Relaxed surfaces of RhCr2O6 (Cmmm)

Miller indices refer to the conventional cell with roughly a = 6.3 Å, b = 18.9 Å, c = 3.0 Å. A slab's termination, or an adsorbate's site, needn't be the most stable one. Unless it was free, the lattice is the bulk crystal's, which may come from another functional.

A (010) slab (8 Cr, 24 O and 4 Rh atoms, net moment 13.4 μB), relaxed in r2SCAN:
36
Lattice="2.9735 0 0 0 6.2764 0 0 0 32.4891" pbc="T T F"
O 1.487 0 7.213
Cr 0 0 8.225
O 0 1.947 8.263
O 0 4.329 8.263
Cr 1.487 3.138 8.503
O 1.487 0 9.547
O 1.487 3.138 10.269
Rh 1.487 0 11.494
O 0 1.231 11.517
O 0 5.045 11.517
Rh 0 3.138 11.572
O 1.487 3.138 12.84
O 1.487 0 13.467
Cr 0 0 14.667
O 0 1.909 14.708
Cr 1.487 3.138 14.743
O 0 4.368 14.708
O 1.487 0 15.887
O 1.487 3.138 16.602
Cr 1.487 0 17.746
O 0 1.229 17.781
Cr 0 3.138 17.822
O 0 5.047 17.781
O 1.487 3.138 19.022
O 1.487 0 19.649
Rh 0 0 20.917
O 0 1.907 20.972
Rh 1.487 3.138 20.996
O 0 4.369 20.972
O 1.487 0 22.22
O 1.487 3.138 22.942
Cr 1.487 0 23.986
O 0 1.191 24.226
O 0 5.086 24.226
Cr 0 3.138 24.264
O 1.487 3.138 25.276

A (100) slab (16 Cr, 48 O and 8 Rh atoms, net moment 25.5 μB), relaxed in r2SCAN:
72
Lattice="2.9735 0 0 0 18.8225 0 0 0 26.2216" pbc="T T F"
O 0 0 7.048
O 0 6.218 7.256
O 0 12.605 7.256
Rh 1.487 0 8.257
O 1.487 1.986 8.315
Cr 1.487 6.247 8.27
O 1.487 8.146 8.261
O 1.487 10.677 8.261
Cr 1.487 12.575 8.27
O 1.487 16.837 8.315
O 1.487 4.331 8.379
Rh 0 9.411 8.389
O 1.487 14.492 8.379
Cr 0 3.153 8.616
Cr 0 15.669 8.616
O 0 0 9.558
O 0 6.259 9.616
O 0 12.564 9.616
O 0 9.411 10.271
O 0 3.139 10.375
O 0 15.683 10.375
Rh 0 0 11.492
O 1.487 1.284 11.532
O 1.487 5.036 11.52
Cr 0 6.254 11.451
O 1.487 7.455 11.499
Rh 1.487 9.411 11.528
O 1.487 11.368 11.499
Cr 0 12.569 11.451
O 1.487 13.787 11.52
O 1.487 17.539 11.532
Cr 1.487 3.16 11.647
Cr 1.487 15.663 11.647
O 0 3.156 12.826
O 0 9.411 12.787
O 0 15.666 12.826
O 0 0 13.435
O 0 6.255 13.395
O 0 12.568 13.395
Cr 1.487 6.251 14.575
Cr 1.487 12.571 14.575
Rh 1.487 0 14.693
O 1.487 1.957 14.723
O 1.487 4.375 14.702
O 1.487 8.128 14.69
Rh 0 9.411 14.729
O 1.487 10.695 14.69
O 1.487 14.447 14.702
O 1.487 16.866 14.723
Cr 0 3.157 14.77
Cr 0 15.665 14.77
O 0 6.272 15.847
O 0 12.551 15.847
O 0 0 15.95
O 0 3.152 16.606
O 0 15.67 16.606
O 0 9.411 16.663
Cr 0 6.258 17.606
Cr 0 12.565 17.606
Rh 0 0 17.832
O 1.487 5.08 17.843
O 1.487 13.742 17.843
O 1.487 7.425 17.907
O 1.487 11.397 17.907
O 1.487 1.265 17.961
Cr 1.487 3.164 17.952
Rh 1.487 9.411 17.965
Cr 1.487 15.658 17.952
O 1.487 17.557 17.961
O 0 3.193 18.965
O 0 15.629 18.965
O 0 9.411 19.174

A (110) slab (8 Cr, 24 O and 4 Rh atoms, net moment 13 μB), relaxed in r2SCAN with the first 16 atoms held:
36
Lattice="2.9735 0 0 0 9.9207 0 0 0 26.8222" pbc="T T F"
O 1.487 1.124 11.172
O 0 6.58 11.364
Cr 0 9.904 11.552
O 0 3.368 11.724
O 1.487 8.754 11.936
Cr 1.487 6.978 12.528
O 1.487 5.191 13.124
O 0 0.583 13.364
Rh 0 3.971 13.531
O 0 7.359 13.698
O 1.487 2.751 13.938
Cr 1.487 0.964 14.534
O 1.487 9.108 15.126
O 0 4.573 15.338
Cr 0 7.958 15.509
O 0 1.361 15.698
O 1.487 3.027 6.913
Rh 0 1.998 7.523
O 0 8.534 7.545
O 1.487 0.741 7.866
Cr 1.487 8.898 8.487
O 1.487 7.065 9.118
O 0 2.55 9.334
Cr 0 6.023 9.681
O 1.487 4.815 9.825
O 0 9.306 9.775
Rh 1.487 2.963 10.523
O 1.487 6.826 15.874
Rh 1.487 5.011 16.564
O 1.487 3.124 17.221
O 0 8.555 17.272
Cr 0 1.961 17.385
O 0 5.396 17.723
O 1.487 0.896 18.08
Cr 1.487 9.048 18.497
O 0 8.985 19.532

A (391) slab (32 Cr, 96 O and 16 Rh atoms, net moment 56.1 μB), relaxed in r2SCAN:
144
Lattice="10.9074 0 0 -5.4175 12.1597 0 0 0 23.9145" pbc="T T F"
O -4.292 10.53 6.236
O -2.514 6.459 6.349
O 3.202 5.779 6.399
O 1.293 9.8 6.371
O 9.074 2.457 7.033
O 4.262 1.17 7.055
O 1.84 2.318 7.198
O -1.84 10.12 7.232
O 2.736 12.002 7.155
Rh 0.022 2.523 7.349
O 6.452 4.265 7.345
O -0.049 6.105 7.331
O 4.543 8.013 7.291
Rh 5.456 2.583 7.366
Cr -3.43 10.437 7.539
Cr -1.653 6.372 7.648
Cr 3.699 6.615 7.629
Cr 1.869 10.65 7.56
O 10.412 0.995 8.434
O -3.548 11.92 8.399
Rh 8.479 1.339 8.481
Rh 2.977 1.461 8.474
O 6.524 1.597 8.545
O -1.824 7.849 8.524
O 4.06 3.08 8.588
O 2.292 6.897 8.65
O 6.711 9.28 8.587
O 2.84 9.592 8.566
O 0.473 10.967 8.6
O -0.05 3.874 8.658
O 8.519 5.22 8.707
O 4.659 5.589 8.659
Cr 4.755 9.311 8.717
Cr -0.72 9.456 8.708
Cr 6.559 5.225 8.786
Cr 1.077 5.393 8.783
O 4.06 0.472 9.838
O 6.64 6.816 9.76
O 0.431 8.479 9.819
O 4.853 10.831 9.772
Rh 0.561 0.261 9.901
Rh 5.992 0.31 9.949
O 8.523 2.786 9.86
O 2.256 4.418 9.859
O 7.936 0.101 9.953
O 1.717 1.821 10
O 4.249 8.163 10.036
Cr -3.092 8.305 10.004
Cr 2.325 8.361 10.02
O -1.943 9.871 9.995
O 6.107 4.137 10.086
Cr -1.229 4.217 10.103
Cr 4.149 4.313 10.079
O -0.128 5.814 10.087
O 6.05 1.722 11.24
O -0.136 3.317 11.244
O 4.172 5.757 11.233
O -1.995 7.395 11.207
O 2.397 9.771 11.198
Rh 3.61 11.317 11.247
O -3.788 11.466 11.217
O 10.231 0.706 11.345
Cr 1.777 3.19 11.291
Cr 7.295 3.162 11.328
Cr 5.396 7.236 11.283
Cr -0.085 7.308 11.292
O 6.566 8.737 11.329
O 0.09 11.193 11.35
Rh -1.846 11.365 11.287
O 3.684 3.085 11.41
O 8.427 4.702 11.415
O 1.821 7.156 11.376
O 8.388 2.236 12.539
O 1.782 4.69 12.5
O 6.525 6.307 12.504
O 3.643 0.656 12.585
Cr -0.614 2.084 12.622
Cr 4.813 2.156 12.631
Cr -2.476 6.202 12.624
Cr 2.914 6.23 12.587
O -0.022 8.686 12.57
Rh -4.269 10.186 12.628
O 4.701 10.359 12.565
O 1.296 1.997 12.708
O 6.037 3.635 12.681
O -0.563 6.075 12.671
O 4.159 7.67 12.674
O -2.328 10.086 12.697
Rh 1.181 10.235 12.667
O 2.394 11.781 12.716
O -0.57 3.578 13.827
Cr 6.06 5.079 13.836
Cr 0.53 5.175 13.812
O 4.102 5.255 13.829
Cr 7.884 1.031 13.895
Cr 2.393 1.087 13.911
O 5.96 1.229 13.878
O -2.415 7.571 13.915
O -4.173 11.681 13.919
Rh -1.259 9.131 14.013
Rh 4.217 9.082 13.966
O 2.273 9.291 13.962
O 9.778 0.913 14.095
O 7.953 4.974 14.055
O 1.686 6.606 14.054
O 6.149 8.92 14.076
O -0.062 10.721 14.143
O 3.569 2.576 14.155
Cr -1.775 4 15.132
Cr 3.65 4.167 15.128
Cr 5.454 0.081 15.197
O 1.69 4.172 15.208
Cr 5.512 12.095 15.206
O 3.498 0.113 15.327
O 7.917 2.495 15.265
O 5.55 3.803 15.255
O -0.649 5.518 15.256
O 6.148 6.313 15.327
O 4.318 10.585 15.315
O 1.951 11.959 15.348
O 1.125 1.543 15.391
O 3.685 7.795 15.37
Rh 7.232 7.931 15.441
Rh 1.73 8.053 15.434
O -0.203 8.397 15.481
O -2.568 9.632 15.515
Cr 6.509 2.777 16.286
Cr 0.955 3.02 16.266
Cr 2.923 10.902 16.355
Cr -2.686 11.114 16.376
Rh 4.753 6.809 16.549
O 5.666 1.379 16.624
O -0.649 3.287 16.584
O 3.757 5.127 16.569
Rh -0.721 6.869 16.566
O -2.539 7.074 16.717
O -4.276 11.431 16.683
O 2.055 9.55 16.76
O 1.135 6.935 16.881
O 5.947 8.223 16.859
O 7.007 3.613 17.516
O 3.498 11.751 17.543
O 1.816 2.933 17.566
O -1.824 11.022 17.678
